Relaxed structures: PbTiO3/CaHfO3 on Ba0.5Pb0.5TiO3(001)

Each layer is strained to the substrate's lattice, and an alloy is one ordered cell. In a superlattice, the layers' middles were held while the interfaces relaxed.

Bulk CaHfO3, strained in its (001) plane, started from a⁻a⁻c⁺ tilts (CaHfO3), relaxed in r2SCAN:
{"group": "Pnma", "cell": {"a": 5.606, "b": 8.003, "c": 5.606}, "sites": [["Ca", "4c", 0.0454, 0.75, 0.4898], ["Hf", "4a", 0, 0, 0], ["O", "4c", 0.0368, 0.25, 0.1019], ["O", "8d", 0.1987, 0.0544, 0.6983]]}

Bulk CaHfO3, strained in its (001) plane, started from a⁻a⁻c⁻ tilts (CaHfO3), relaxed in r2SCAN:
{"group": "C2/c", "cell": {"a": 9.843, "b": 5.606, "c": 5.606, "beta": 124.56}, "sites": [["Ca", "4e", 0, 0.2423, 0.75], ["Hf", "4d", 0.25, 0.25, 0.5], ["O", "4e", 0, 0.1686, 0.25], ["O", "8f", 0.2112, 0.4398, 0.7715]]}

A superlattice of the two layers (11 Ca, 11 Hf, 72 O, 13 Pb and 13 Ti atoms), relaxed in r2SCAN:
120
Lattice="5.606 0 0 0 5.606 0 0 0 47.4075" pbc="T T T"
Hf 0.002 5.547 0.093
Ti 2.742 2.738 0.156
O 3.976 1.293 0.417
O 4.34 4.017 0.433
Ca 5.551 2.571 1.956
O 2.302 2.952 2.005
Ca 2.822 5.349 1.957
O 0.517 0.2 2.052
O 3.875 1.068 3.593
O 4.515 3.877 3.59
Hf 2.818 2.789 4.03
Hf 5.581 5.602 4.036
O 1.677 4.464 4.432
O 1.117 1.666 4.46
Ca 2.732 0.249 5.996
O 3.385 2.587 6.009
Ca 0.064 3.055 6.004
O 5.017 5.387 6.018
O 1.112 1.689 7.568
O 1.691 4.492 7.568
Hf 0 0 8.003
Hf 2.803 2.803 8.003
O 3.915 1.114 8.438
O 4.494 3.917 8.438
O 0.571 0.206 10.004
Ca 5.549 2.549 10.004
O 2.232 3.009 10.004
Ca 2.86 5.352 10.004
O 3.915 1.114 11.569
O 4.494 3.917 11.569
Hf 0 0 12.005
Hf 2.803 2.803 12.005
O 1.112 1.689 12.44
O 1.691 4.492 12.44
Ca 2.746 0.254 14.005
O 3.374 2.597 14.005
Ca 0.057 3.057 14.005
O 5.035 5.4 14.005
O 1.114 1.682 15.539
O 1.68 4.489 15.575
Hf 5.596 0.012 15.997
Hf 2.797 2.8 15.995
O 3.902 1.112 16.431
O 4.483 3.924 16.45
O 0.553 0.252 17.988
Ca 5.518 2.577 18.04
O 2.223 2.968 17.988
Ca 2.843 5.34 18.016
O 3.925 1.166 19.578
O 4.448 3.973 19.601
Hf 0.005 0.008 19.961
Hf 2.739 2.779 19.975
O 1.761 4.594 20.156
O 0.991 1.815 20.416
O 3.178 2.916 22.043
O 5.438 5.4 22.046
Pb 2.721 5.567 22.071
Ca 5.528 2.891 22.236
O 1.42 1.49 23.744
O 1.505 4.238 23.838
Ti 2.72 2.792 23.926
Ti 5.486 0.002 23.95
O 4.303 1.44 24.01
O 4.315 4.195 24.144
O 0.231 0.054 25.923
O 2.813 2.782 25.914
Pb 5.383 2.773 25.932
Pb 2.613 5.533 25.959
O 4.289 1.42 27.815
O 4.297 4.2 27.781
Ti 2.688 2.779 27.871
O 1.509 4.236 27.926
Ti 5.49 5.601 27.862
O 1.485 1.398 27.977
O 2.986 2.826 29.828
Pb 5.469 2.787 29.836
Pb 2.633 5.577 29.848
O 5.579 5.599 29.824
O 1.399 1.404 31.676
O 1.404 4.207 31.676
Ti 0 0 31.777
Ti 2.803 2.803 31.777
O 4.202 1.399 31.879
O 4.207 4.202 31.879
O 0.137 0 33.731
O 2.666 2.803 33.731
Pb 5.595 2.802 33.731
Pb 2.814 5.605 33.731
O 4.202 1.399 35.583
O 4.207 4.202 35.583
Ti 0 0 35.685
Ti 2.803 2.803 35.685
O 1.399 1.404 35.786
O 1.404 4.207 35.786
Pb 2.792 0.001 37.639
O 5.469 0 37.639
Pb 0.011 2.804 37.639
O 2.94 2.803 37.639
O 1.385 1.488 39.492
O 1.417 4.292 39.49
Ti 2.814 2.693 39.6
Ti 5.601 5.499 39.579
O 4.209 1.466 39.675
O 4.205 4.271 39.674
O 0.135 0.12 41.543
Pb 0.032 2.579 41.529
O 2.673 2.929 41.545
Pb 2.788 5.368 41.533
O 4.23 1.501 43.386
O 4.196 4.299 43.394
Ti 2.828 2.682 43.544
Ti 5.59 5.495 43.483
O 1.389 1.515 43.599
O 1.421 4.314 43.611
O 5.436 0.138 45.429
Pb 0.011 2.638 45.39
Pb 2.774 5.396 45.412
O 2.997 2.908 45.475
O 1.203 1.706 47.295
O 1.678 4.431 47.308
